Relaxed surfaces of Y8Ge5Sb (I-4)

Miller indices refer to the conventional cell with roughly a = 9.0 Å, c = 8.9 Å. A slab's termination, or an adsorbate's site, needn't be the most stable one. Unless it was free, the lattice is the bulk crystal's, which may come from another functional.

A (001) slab (15 Ge, 3 Sb and 24 Y atoms, net moment 2.4 μB), relaxed in r2SCAN+rVV10 with the first 16 atoms held:
42
Lattice="8.911 0 0 0 8.911 0 0 0 28.5156" pbc="T T F"
Y 3.876 1.668 12.055
Y 5.035 7.243 12.055
Ge 4.456 4.456 12.61
Y 7.243 3.876 13.165
Y 1.668 5.035 13.165
Ge 1.149 2.229 13.705
Ge 7.762 6.682 13.705
Y 7.367 0.613 14.26
Y 1.544 8.298 14.26
Sb 4.456 0 14.813
Y 3.842 2.912 15.365
Y 5.069 5.999 15.365
Ge 6.685 3.307 15.92
Ge 2.226 5.604 15.92
Y 0.58 2.787 16.46
Y 8.331 6.124 16.46
Y 7.86 6.213 7.9
Ge 8.821 8.747 8.388
Y 2.689 8.372 8.799
Y 6.084 0.442 8.889
Ge 5.271 6.604 9.107
Ge 3.572 2.185 9.224
Y 2.844 5.029 9.867
Y 5.898 3.812 10.016
Sb 8.817 4.547 10.306
Y 0.598 1.682 10.727
Y 8.388 7.447 11.048
Ge 6.727 1.153 11.548
Ge 2.266 7.79 11.556
Ge -0.001 8.909 16.905
Y 6.197 0.571 17.448
Y 2.715 8.339 17.447
Ge 3.494 2.227 18.287
Ge 5.416 6.685 18.289
Y 6.094 3.699 18.772
Y 2.816 5.215 18.773
Sb 8.91 4.456 19.196
Y 0.884 1.531 19.693
Y 8.026 7.38 19.693
Ge 7.006 1.139 20.176
Ge 1.906 7.773 20.174
Y 4.455 0.003 20.263

A (112) slab (15 Ge, 3 Sb and 24 Y atoms, net moment 2.9 μB), relaxed in r2SCAN+rVV10 with the first 18 atoms held:
42
Lattice="7.6882 0 0 0 12.6021 0 0 0 25.7575" pbc="T T F"
Y 2.779 11.041 10.821
Y 6.533 4.776 10.887
Y 0.189 0.658 11.295
Y 4.087 2.381 11.26
Y 5.454 7.826 11.641
Y 1.517 7.862 11.703
Ge 3.718 5.537 12.177
Ge 7.571 10.214 12.187
Y 5.377 11.944 13.043
Ge 2.469 0.764 13.05
Ge 6.319 2.388 13.062
Y 1.481 3.92 13.082
Ge 7.572 6.301 13.522
Sb 3.728 9.452 13.522
Y 5.303 4.74 14.431
Y 1.369 11.077 14.497
Y 2.713 6.959 14.905
Y 6.611 8.682 14.871
Y 5.457 6.761 7.867
Y 1.592 8.975 7.874
Y 3.06 1.319 8.217
Y 6.704 1.577 8.208
Ge 4.896 3.843 8.488
Ge 1.029 11.869 8.48
Y 2.746 5.593 9.448
Ge 7.677 7.169 9.442
Ge 3.826 8.585 9.447
Y 6.493 10.253 9.446
Sb 1.165 3.085 9.812
Ge 5.033 0.045 9.963
Y 4.051 1.492 15.571
Y 0.269 1.589 15.569
Ge 2.301 4.018 15.8
Ge 6.166 11.682 15.775
Ge 5.05 7.15 16.644
Y 7.676 5.786 16.666
Ge 1.221 8.558 16.712
Y 3.829 10.026 16.728
Ge 2.272 12.434 16.994
Sb 6.118 3.194 17.327
Y 3.889 4.976 17.828
Y 0.184 10.89 17.817

A (121) slab (15 Ge, 3 Sb and 24 Y atoms, net moment 2.8 μB), relaxed in r2SCAN+rVV10 with the first 18 atoms held:
42
Lattice="7.6882 0 0 0.116 12.5306 0 0 0 25.9343" pbc="T T F"
Y 6.091 7.154 10.935
Y 2.22 0.961 11.022
Y 4.72 3.134 11.281
Y 1.039 4.826 11.299
Y 7.282 10.233 11.914
Y 3.531 10.269 11.852
Ge 5.048 0.096 12.287
Ge 1.253 7.907 12.269
Y 7.317 1.667 13.179
Ge 2.525 3.263 13.207
Sb 6.368 4.801 13.195
Y 3.485 6.354 13.182
Ge 1.33 11.848 13.623
Ge 5.103 8.714 13.679
Y 3.451 0.913 14.566
Y 7.384 7.25 14.653
Y 2.196 9.423 14.912
Y 6.203 11.116 14.93
Y 7.119 9.036 7.857
Y 3.714 11.384 7.875
Y 2.078 3.854 8.367
Y 5.93 4.143 8.379
Ge 3.976 1.715 8.569
Ge 0.162 6.272 8.575
Sb 1.256 10.947 9.43
Y 2.387 7.876 9.547
Y 6.155 0.152 9.598
Ge 5.095 9.588 9.614
Ge 7.669 2.521 10.016
Ge 3.865 5.499 9.976
Y 0.805 3.983 15.722
Y 4.587 4.076 15.8
Ge 6.376 1.585 15.866
Ge 2.599 6.477 15.882
Y 4.962 8.032 16.786
Ge 7.622 9.549 16.761
Y 1.089 12.509 16.77
Sb 3.788 10.943 17.001
Ge 2.583 2.319 17.164
Ge 6.512 5.685 17.161
Y 0.918 7.242 17.947
Y 4.745 0.952 17.982

A (211) slab (15 Ge, 3 Sb and 24 Y atoms, net moment 2.7 μB), relaxed in r2SCAN+rVV10 with the first 17 atoms held:
42
Lattice="7.6882 0 0 -0.116 12.5306 0 0 0 25.886" pbc="T T F"
Y 5.493 8.761 10.974
Y 6.761 4.808 11.281
Y 2.895 6.386 11.311
Y 0.406 11.767 11.751
Y 4.157 11.839 11.751
Sb 6.484 1.68 12.21
Ge 2.585 9.482 12.2
Y 0.305 7.912 12.991
Y 4.125 3.34 13.124
Ge 1.31 4.839 13.133
Ge 5.164 6.385 13.118
Ge 2.639 0.909 13.54
Ge 6.435 10.309 13.598
Y 4.203 8.748 14.497
Y 0.444 2.52 14.605
Y 5.535 0.144 14.942
Y 1.597 11.097 14.912
Y 0.437 0.371 7.889
Y 4.249 10.95 7.868
Y 1.769 5.387 8.324
Y 5.729 5.588 8.268
Sb 3.738 7.885 8.282
Ge 7.567 3.253 8.49
Y 5.284 1.704 9.365
Ge 2.673 0.015 9.494
Y 1.421 9.513 9.465
Ge 6.431 11.166 9.524
Ge 3.888 4.119 9.919
Ge -0.001 7.083 9.889
Y 1.675 2.468 10.814
Y 6.818 5.587 15.602
Y 3.08 5.494 15.695
Ge 5.102 3.125 15.807
Sb 1.191 8.042 15.893
Ge 0.168 0.085 16.71
Y 2.792 1.496 16.774
Y 6.476 9.849 16.796
Ge 3.875 11.183 16.76
Ge 5.073 7.327 17.046
Ge 1.219 3.913 17.109
Y 6.8 2.362 17.866
Y 3.068 8.862 17.975

A (321) slab (25 Ge, 5 Sb and 40 Y atoms, net moment 4.4 μB), relaxed in r2SCAN+rVV10 with the first 28 atoms held:
70
Lattice="7.6882 0 0 -2.756 19.1199 0 0 0 28.395" pbc="T T F"
Y 0.189 12.494 11.968
Y 1.597 2.953 12.08
Y 5.419 4.497 12.409
Sb -1.436 18.826 12.398
Y 0.328 6.893 12.529
Ge -1.369 14.732 13.02
Y 6.649 1.163 13.611
Y 4.087 13.029 13.606
Ge 2.407 17.817 13.557
Ge 3.834 2.632 13.904
Ge 5.109 7.369 13.869
Y 2.93 9.697 13.863
Y -1.007 9.768 13.876
Ge 0 4.153 14.183
Y 2.829 5.676 14.348
Y 1.481 15.256 14.459
Sb 1.204 12.009 14.778
Y -2.385 16.8 14.789
Y 2.968 0.076 14.909
Ge 1.271 7.915 15.399
Ge 5.047 10.999 15.937
Y 6.727 6.211 15.986
Y -1.155 13.465 15.991
Ge 0.061 0.551 16.249
Y 5.57 2.88 16.243
Y 1.633 2.95 16.256
Ge 3.718 14.935 16.284
Ge -0.116 16.456 16.562
Y 0.287 18.427 8.05
Y 1.436 14.796 8.882
Ge 0.101 12.295 8.966
Ge 2.345 1.943 9.061
Ge -1.396 16.409 9.121
Y 4.266 4.064 9.315
Y 0.547 4.306 9.288
Ge 2.434 17.65 9.512
Y 0.069 0.172 9.624
Sb 6.243 6.545 9.736
Y -0.893 9.775 9.792
Y 2.696 11.374 10.036
Y 5.455 13.695 9.956
Ge 6.441 2.516 10.641
Y 4.203 0.763 11.192
Ge 2.52 5.451 11.177
Y 3.949 7.911 11.195
Ge 2.522 14.126 11.46
Y 0.309 16.527 11.493
Y 4.095 16.513 11.526
Ge 1.239 9.471 11.617
Ge 5.046 10.949 11.745
Y 4.128 8.4 16.784
Y 2.729 17.879 16.805
Y 0.238 10.03 17.138
Sb 3.685 5.241 17.214
Y 2.873 12.356 17.224
Ge 3.882 1.108 17.674
Ge -0.167 4.118 18.301
Y -1.025 18.459 18.276
Y 1.307 6.84 18.407
Ge 6.408 8.132 18.629
Ge -0.175 12.779 18.616
Y 5.421 15.047 18.769
Y 1.626 15.14 18.772
Ge 2.57 9.53 18.856
Y 6.469 1.367 18.953
Y 5.188 10.926 19.192
Y 5.545 5.652 19.405
Sb 3.946 17.55 19.68
Ge 3.616 13.235 19.957
Y 1.538 11.545 20.423

A (301) slab (20 Ge, 4 Sb and 32 Y atoms, net moment 3.9 μB), relaxed in r2SCAN+rVV10 with the first 24 atoms held:
56
Lattice="8.911 0 0 -4.4555 13.9465 0 0 0 25.8011" pbc="T T F"
Ge -1.149 7.347 10.763
Y 2.787 11.536 11.092
Ge 2.226 0.753 11.849
Y 5.035 5.962 11.822
Ge 0 11.196 11.818
Y 1.544 8.389 12.117
Y 8.331 1.431 12.169
Ge 5.604 3.173 12.173
Y -2.787 11.906 12.19
Y -0.613 4.964 12.29
Y 5.069 0.353 12.401
Ge 2.229 5.617 12.487
Sb 4.456 9.108 12.522
Y -1.544 8.781 13.279
Ge 3.307 12.944 13.578
Y 2.787 3.187 13.906
Ge 0 2.847 14.633
Y 0.58 11.56 14.637
Ge 6.682 6.351 14.664
Y 1.544 0.04 14.932
Y 6.124 3.558 15.005
Y 3.876 7.028 14.984
Ge 1.149 8.771 14.988
Y 3.842 10.562 15.104
Y 3.133 11.65 7.904
Ge 3.449 1.605 8.298
Y -1.771 6.047 8.405
Ge 4.486 5.507 9.012
Y 0.841 0.577 9.083
Ge 2.206 9.269 9.11
Ge -3.162 11.524 9.138
Y 5.955 2.684 9.256
Sb -0.027 3.676 9.405
Y 1.719 6.428 9.383
Y -0.588 9.724 9.352
Y -0.44 13.094 9.375
Y 4.953 8.684 9.517
Ge 2.445 13.92 9.635
Y 2.875 3.262 10.456
Sb 4.496 0.735 15.29
Y 0.556 5.956 15.345
Ge -2.213 11.241 15.363
Y 7.313 0.411 16.452
Ge 3.191 4.658 16.451
Y -1.531 8.789 16.751
Ge 4.656 8.567 17.398
Ge 2.085 11.712 17.398
Y 0.402 3.29 17.521
Y -0.691 12.615 17.622
Y 3.832 2.279 17.742
Y 5.816 5.687 17.73
Y 1.904 8.827 17.734
Ge 1.379 0.448 17.873
Ge 6.547 2.891 17.908
Y 4.925 11.527 18.065
Sb -0.152 6.484 18.319

A (100) slab (15 Ge, 3 Sb and 24 Y atoms, net moment 2.7 μB), relaxed in r2SCAN+rVV10 with the first 16 atoms held:
42
Lattice="8.8104 0 0 0 8.911 0 0 0 28.5421" pbc="T T F"
Y 6.055 0.613 11.981
Y 4.96 3.876 12.106
Ge 3.31 1.149 12.666
Ge 7.715 3.307 12.664
Y 0.555 0.58 13.224
Y 1.65 3.842 13.349
Ge 1.095 6.685 13.744
Y 7.16 5.999 14.279
Y 3.85 7.243 14.313
Sb 6.608 0 14.893
Ge 4.405 4.456 14.893
Y 3.85 1.668 15.472
Y 7.16 2.912 15.506
Ge 1.095 2.226 16.041
Y 1.65 5.069 16.437
Y 0.555 8.331 16.561
Y 1.097 6.867 8.242
Ge 7.45 5.599 8.361
Ge 3.677 7.799 8.391
Y 6.381 8.331 8.845
Y 4.771 5.081 8.858
Ge 5.484 2.243 9.518
Y 2.838 1.424 9.729
Y 8.138 2.941 9.759
Sb 2.052 4.439 10.243
Ge 0.173 0.022 10.266
Y 8.202 6.141 11.126
Y 2.82 7.321 11.167
Ge 5.509 6.684 11.675
Ge 7.675 5.577 17.09
Ge 3.263 7.734 17.071
Y 5.984 8.192 17.707
Y 4.967 4.907 17.979
Ge 5.562 2.106 18.147
Y 8.327 2.795 18.617
Y 2.776 1.596 18.697
Ge 0.202 0.069 19.501
Sb 2.025 4.442 19.561
Y 8.172 6.213 19.821
Y 2.806 7.334 19.861
Ge 5.524 6.946 20.329
Y 6.362 0.665 20.671

A (132) slab (25 Ge, 5 Sb and 40 Y atoms, net moment 5.1 μB), relaxed in r2SCAN+rVV10 with the first 25 atoms held:
70
Lattice="7.6882 0 0 -2.4081 19.1669 0 0 0 27.1851" pbc="T T F"
Ge 1.214 2.335 11.79
Y 3.451 4.079 12.414
Y 0.961 16.023 12.398
Ge 2.579 18.435 12.439
Y 0.891 7.312 12.724
Ge 2.524 9.708 12.705
Sb 3.844 14.5 12.705
Y 4.642 7.288 12.792
Ge 0.001 12.993 13.008
Y 6.087 1.863 13.213
Y 4.793 11.42 13.283
Y 2.08 0.197 13.515
Ge 6.302 5.071 13.581
Y 4.86 17.182 13.673
Ge 6.378 9.198 14.164
Y 0.845 3.719 14.771
Ge 2.463 6.131 14.813
Y 0.927 10.942 14.788
Sb 3.728 2.196 15.078
Y -1.633 14.175 15.098
Ge 0 16.572 15.078
Y 2.118 14.152 15.166
Ge 7.574 0.689 15.382
Y 3.563 8.726 15.586
Y 2.269 18.283 15.657
Y 6.103 2.144 7.695
Ge -0.266 4.762 7.834
Sb 1.316 0.744 7.858
Ge 5.371 14.819 8.032
Y -0.466 12.606 8.18
Y 3.397 12.827 8.158
Ge 2.754 18.563 8.345
Y 0.894 7.28 8.499
Y -0.264 16.852 8.456
Ge 1.414 10.502 8.722
Y 4.841 5.544 8.788
Y 2.079 3.462 8.882
Ge 1.28 14.544 9.443
Y 3.547 16.325 9.855
Y 3.555 9.217 10.053
Ge 5.091 11.627 10.153
Y 7.2 0.378 10.338
Y 3.399 0.458 10.279
Ge 4.996 2.905 10.295
Sb 6.316 7.632 10.359
Ge 2.53 6.166 10.566
Y -0.395 4.541 10.928
Y -1.494 14.21 10.861
Y -0.299 10.3 11.181
Y 2.189 12.5 11.214
Ge -1.27 17.32 11.189
Y -0.381 7.075 15.926
Y 4.776 4.853 15.983
Ge 3.865 11.911 16.015
Ge 3.885 15.982 16.55
Y -1.579 17.795 17.144
Y 6.112 10.422 17.209
Ge -0.073 13.056 17.251
Ge -0.017 4.302 17.434
Y 5.805 1.886 17.613
Y 2.015 2.004 17.641
Ge 5.001 7.533 17.656
Sb 1.181 9.014 17.662
Y 1.175 15.807 17.934
Y 2.363 6.055 17.972
Y 4.883 13.881 18.164
Ge 1.024 18.732 18.177
Y 2.179 11.732 18.251
Ge 3.924 3.811 18.751
Y 5.979 5.514 19.263

A (121) slab (15 Ge, 3 Sb and 24 Y atoms, net moment 2.7 μB), relaxed in r2SCAN+rVV10 with the first 16 atoms held:
42
Lattice="7.6882 0 0 0.116 12.5306 0 0 0 26.1744" pbc="T T F"
Y 2.196 3.086 11.262
Y 6.203 4.779 11.281
Y 1.007 10.221 11.834
Y 4.758 10.186 11.896
Ge 2.524 0.048 12.269
Ge 6.418 7.859 12.251
Y 4.793 1.619 13.16
Ge 7.69 3.216 13.189
Sb 3.844 4.753 13.176
Y 0.961 6.306 13.163
Ge 6.494 11.8 13.605
Ge 2.579 8.666 13.661
Y 0.927 0.865 14.547
Y 4.86 7.202 14.635
Y 7.36 9.375 14.893
Y 3.679 11.068 14.912
Y 1.056 11.395 7.933
Y 7.25 3.735 8.387
Y 3.435 3.981 8.365
Ge 1.482 1.62 8.524
Ge 5.392 5.97 8.613
Sb 6.379 10.824 9.449
Y 7.421 7.802 9.501
Ge 2.606 9.683 9.487
Y 3.63 0.044 9.603
Ge 1.338 5.448 9.934
Ge 5.112 2.41 10.097
Y 3.571 7.151 10.618
Y 7.371 0.86 10.906
Y 6.125 4.071 15.403
Y 2.097 4.019 15.848
Ge 3.799 1.555 15.918
Ge 0.154 6.453 15.882
Y 2.477 7.99 16.747
Ge 5.089 9.458 16.739
Y 6.201 12.369 16.776
Sb 1.272 10.876 17.001
Ge 7.539 2.347 17.231
Ge 4.11 5.546 17.249
Y 6.184 7.235 17.933
Y 2.097 0.927 18.078
Y 4.868 2.973 18.277

A (103) slab (20 Ge, 4 Sb and 32 Y atoms, net moment 4 μB), relaxed in r2SCAN+rVV10 with the first 25 atoms held:
56
Lattice="8.911 0 0 -4.4555 14.0737 0 0 0 26.11" pbc="T T F"
Y 7.243 2.476 11.121
Sb 4.456 7.774 11.132
Ge -2.226 11.261 11.115
Y 3.876 0.032 11.484
Y 1.668 3.577 11.484
Ge -1.149 5.31 11.486
Y 1.544 7.018 11.464
Y 3.842 10.712 11.519
Ge 4.456 2.853 11.829
Y -1.544 8.183 11.848
Ge 2.226 13.443 11.834
Y -3.842 13.645 12.485
Ge 1.149 9.544 12.882
Y 5.035 5.326 13.228
Sb 0 2.163 13.921
Ge 2.229 5.651 13.904
Y -1.668 10.939 13.91
Y 5.999 1.408 14.254
Y -0.613 5.102 14.308
Y 3.876 8.495 14.273
Y 1.668 12.04 14.273
Ge -1.149 13.773 14.275
Y 2.912 2.573 14.638
Ge -2.229 7.833 14.623
Ge 4.456 11.316 14.618
Y 0.518 2.504 7.791
Sb -0.075 13.277 8.23
Ge 6.723 3.089 8.326
Y 2.694 8.129 8.425
Ge 3.642 10.911 8.607
Y 3.929 2.151 8.766
Ge 2.262 4.834 8.807
Y -0.51 5.636 8.759
Y -2.921 12.757 8.775
Y -2.806 9.24 8.862
Y 2.753 13.765 8.991
Ge -0.04 8.381 9.148
Y 5.056 5.178 9.696
Ge 1.096 1.11 10.128
Y 0.555 10.921 10.267
Y 0.617 8.047 15.492
Ge 5.553 3.907 15.636
Y -3.957 13.826 16.035
Sb 0.101 10.656 16.728
Y 2.675 5.32 16.772
Ge 6.558 0.196 16.9
Y 6.095 6.325 16.969
Y -2.838 9.838 16.953
Y -0.53 2.938 17.075
Ge 3.636 8.095 17.118
Ge -0.078 5.712 17.181
Y -0.793 13.448 17.156
Ge 2.263 2.107 17.397
Y 2.995 11.219 17.474
Y 4.977 2.426 17.918
Ge -3.344 12.247 18.206

A (211) slab (15 Ge, 3 Sb and 24 Y atoms, net moment 2.6 μB), relaxed in r2SCAN+rVV10 with the first 16 atoms held:
42
Lattice="7.6882 0 0 -0.116 12.5306 0 0 0 26.1626" pbc="T T F"
Y 1.597 4.76 11.251
Y 5.419 6.338 11.281
Y 2.93 11.72 11.721
Y 6.681 11.791 11.72
Sb 1.32 1.632 12.18
Ge 5.109 9.435 12.169
Y 2.829 7.864 12.96
Y 6.649 3.292 13.094
Ge 3.834 4.791 13.103
Ge 0 6.337 13.087
Ge 5.163 0.861 13.51
Ge 1.271 10.261 13.568
Y 6.727 8.7 14.467
Y 2.968 2.472 14.575
Y 0.371 0.097 14.912
Y 4.121 11.049 14.882
Y 3.039 0.423 7.941
Y 4.274 5.269 8.342
Y 0.522 5.495 8.255
Sb 6.199 7.694 8.259
Ge 2.34 3.181 8.472
Y 0.074 1.548 9.357
Y 4.091 9.515 9.424
Ge 1.234 11.251 9.399
Ge 5.045 12.469 9.543
Ge 2.549 7.055 9.853
Ge 6.44 4.017 9.966
Y 0.325 8.755 10.615
Y 4.195 2.409 10.811
Y 5.468 5.604 15.308
Y 1.629 5.552 15.581
Ge 0.005 3.109 15.828
Sb 3.637 8.021 15.885
Ge 2.676 0.035 16.71
Ge 6.399 11.068 16.698
Y 5.375 1.362 16.76
Y 1.29 9.813 16.757
Ge 3.974 3.935 17.138
Ge 7.477 7.141 17.15
Y 1.756 2.364 17.939
Y 5.502 8.834 17.958
Y 6.674 4.534 18.173

A (101) slab (10 Ge, 2 Sb and 16 Y atoms, net moment 2.2 μB), relaxed in r2SCAN+rVV10 with the first 11 atoms held:
28
Lattice="7.6882 0 0 -2.5241 7.2621 0 0 0 27.0566" pbc="T T F"
Ge 3.718 0.088 11.582
Y -1.043 5.497 11.563
Y 1.517 2.341 12.326
Y 5.454 2.341 12.255
Ge 7.572 0.082 13.128
Y 2.779 5.538 13.141
Ge -0.117 4.141 13.915
Sb 3.728 2.816 14.695
Y 0.189 7.228 14.656
Y 6.611 1.477 15.483
Y 5.377 5.217 15.519
Ge 4.928 0.738 7.993
Sb -1.269 6.308 8.321
Y 5.52 3.483 8.458
Y 1.467 5.338 9.196
Y 2.632 1.535 9.304
Y 6.689 0.084 10.012
Ge 0.005 2.895 10.087
Ge 3.753 4.179 10.697
Y 1.382 3.785 16.315
Ge 2.426 6.511 16.357
Ge 1.178 0.512 17.076
Y 3.951 1.919 17.848
Ge 6.226 3.725 17.804
Y 4.126 5.86 18.623
Y 0.251 5.885 18.657
Ge 2.283 3.828 19.231
Y 0.23 1.988 19.28

A (312) slab (25 Ge, 5 Sb and 40 Y atoms, net moment 4.7 μB), relaxed in r2SCAN+rVV10 with the first 28 atoms held:
70
Lattice="7.6882 0 0 2.4081 19.1669 0 0 0 28.0775" pbc="T T F"
Y 2.829 9.761 11.985
Ge 8.959 12.23 12.127
Y 2.852 17.076 12.218
Y 3.046 1.008 12.411
Y 6.797 1.078 12.398
Sb 1.32 3.494 12.399
Ge 7.688 8.286 12.399
Ge 3.834 6.771 12.708
Y 6.649 5.298 12.983
Y 7.943 14.808 12.999
Y 6.727 10.868 13.306
Y 4.121 13.252 13.268
Ge 7.633 18.016 13.285
Ge 5.163 2.989 13.851
Y 5.353 16.624 14.359
Ge 3.795 19.093 14.501
Y 2.968 4.772 14.592
Y 1.633 7.942 14.771
Y 5.57 7.872 14.785
Sb 3.844 10.357 14.773
Ge 2.524 15.149 14.773
Ge 6.358 13.634 15.082
Y 0.371 2.504 15.373
Y 9.173 12.161 15.356
Y 4.237 0.949 15.642
Ge 7.749 5.713 15.659
Y 9.251 17.731 15.68
Ge 7.687 9.852 16.225
Sb 6.175 8.617 7.407
Y 8.229 6.472 7.853
Y 4.298 6.264 7.957
Y 3.861 10.461 8.205
Ge 9.193 12.073 8.276
Y 2.953 1.346 8.394
Ge 2.388 4.234 8.491
Y 9.298 18.663 8.718
Ge 2.526 8.197 9.163
Y 7.783 2.943 9.622
Y 7.929 10.021 9.615
Ge 6.427 5.424 9.831
Sb 8.86 15.884 9.868
Y 7.01 13.369 10.003
Ge 5.181 1.321 10.058
Y 3.036 13.462 10.122
Ge 1.358 0.022 10.352
Y 6.445 17.532 10.603
Y 5.41 7.973 10.656
Ge 5.138 11.182 10.745
Y 4.197 3.969 10.91
Y 1.581 6.335 11.02
Ge 5.122 15.219 11.508
Ge 3.905 6.748 16.843
Y 5.469 11.68 16.9
Y 5.415 4.193 16.954
Ge 2.717 2.854 17.099
Sb 6.242 17.338 17.185
Y 4.188 14.881 17.338
Ge 6.517 1.39 17.426
Y 8.137 14.809 17.407
Y 1.432 0.105 17.725
Y 2.927 9.37 17.79
Y 1.692 5.311 17.91
Y 6.638 7.74 17.975
Ge 2.521 12.48 17.988
Ge 2.443 16.85 18.444
Y 7.838 11.237 19.148
Ge 6.271 13.589 19.105
Y 8.124 18.52 19.078
Ge 5.29 9.768 19.349
Y 4.212 12.155 20.175
